Relaxed structures from a DFT study of perovskite LaScO3; (110) film at 0% biaxial strain

They can include metastable forms, forms that only their symmetry keeps from distorting, and reference structures, such as a clean host or a free molecule. Many lattices were held, and may come from another functional. Learned potentials proposed many of the starting structures, and made any amorphous part.

A crystal, started in the perovskite structure (LaScO3), loosely relaxed in PBEsol while clamped as a (110) film:
{"group": "Pnma", "cell": {"a": 5.695, "b": 8.054, "c": 5.663}, "sites": [["La", "4c", 0.0424, 0.75, 0.9894], ["O", "4c", 0.0319, 0.25, 0.5996], ["O", "8d", 0.2041, 0.0533, 0.2051], ["Sc", "4b", 0, 0, 0.5]]}

A crystal, started in the perovskite structure (LaScO3), loosely relaxed in PBEsol while clamped as a (110) film:
{"group": "Pnma", "cell": {"a": 5.731, "b": 8.054, "c": 5.695}, "sites": [["La", "4c", 0.043, 0.25, 0.489], ["O", "4c", 0.0332, 0.75, 0.1011], ["O", "8d", 0.2049, 0.5541, 0.7061], ["Sc", "4a", 0, 0, 0]]}

A crystal, started in the perovskite structure (LaScO3), relaxed in PBEsol while clamped as a (110) film:
{"group": "P-1", "cell": {"a": 5.67, "b": 5.726, "c": 8.041, "alpha": 90.37, "beta": 90.43, "gamma": 90.05}, "sites": [["La", "2i", 0.011, 0.9565, 0.2494], ["La", "2i", 0.4889, 0.4566, 0.2504], ["O", "2i", 0.1005, 0.4672, 0.7503], ["O", "2i", 0.2048, 0.2039, 0.0534], ["O", "2i", 0.2059, 0.2051, 0.4462], ["O", "2i", 0.2941, 0.7044, 0.4463], ["O", "2i", 0.2952, 0.7045, 0.0538], ["O", "2i", 0.3995, 0.967, 0.7497], ["Sc", "1c", 0, 0.5, 0], ["Sc", "1d", 0.5, 0, 0], ["Sc", "1f", 0.5, 0, 0.5], ["Sc", "1g", 0, 0.5, 0.5]]}

A crystal, started in the perovskite structure (LaScO3), relaxed in r2SCAN+rVV10 while clamped as a (110) film:
{"group": "P-1", "cell": {"a": 5.693, "b": 5.742, "c": 8.073, "alpha": 90.32, "beta": 90.37, "gamma": 90.04}, "sites": [["La", "2i", 0.0098, 0.9588, 0.2495], ["La", "2i", 0.4901, 0.4588, 0.2503], ["O", "2i", 0.0976, 0.4697, 0.7503], ["O", "2i", 0.2049, 0.2043, 0.0517], ["O", "2i", 0.2057, 0.2051, 0.4481], ["O", "2i", 0.2942, 0.7046, 0.4482], ["O", "2i", 0.2951, 0.7047, 0.0519], ["O", "2i", 0.4024, 0.9696, 0.7497], ["Sc", "1c", 0, 0.5, 0], ["Sc", "1d", 0.5, 0, 0], ["Sc", "1f", 0.5, 0, 0.5], ["Sc", "1g", 0, 0.5, 0.5]]}

A crystal, started in the perovskite structure (LaScO3), relaxed in LDA while clamped as a (110) film:
{"group": "P-1", "cell": {"a": 5.626, "b": 5.676, "c": 7.967, "alpha": 90.32, "beta": 90.39, "gamma": 90.08}, "sites": [["La", "2i", 0.0105, 0.9566, 0.2495], ["La", "2i", 0.4893, 0.4567, 0.2504], ["O", "2i", 0.099, 0.4688, 0.7503], ["O", "2i", 0.2053, 0.2044, 0.0526], ["O", "2i", 0.2064, 0.2056, 0.4471], ["O", "2i", 0.2936, 0.705, 0.447], ["O", "2i", 0.2948, 0.7049, 0.053], ["O", "2i", 0.401, 0.9685, 0.7497], ["Sc", "1c", 0, 0.5, 0], ["Sc", "1d", 0.5, 0, 0], ["Sc", "1f", 0.5, 0, 0.5], ["Sc", "1g", 0, 0.5, 0.5]]}
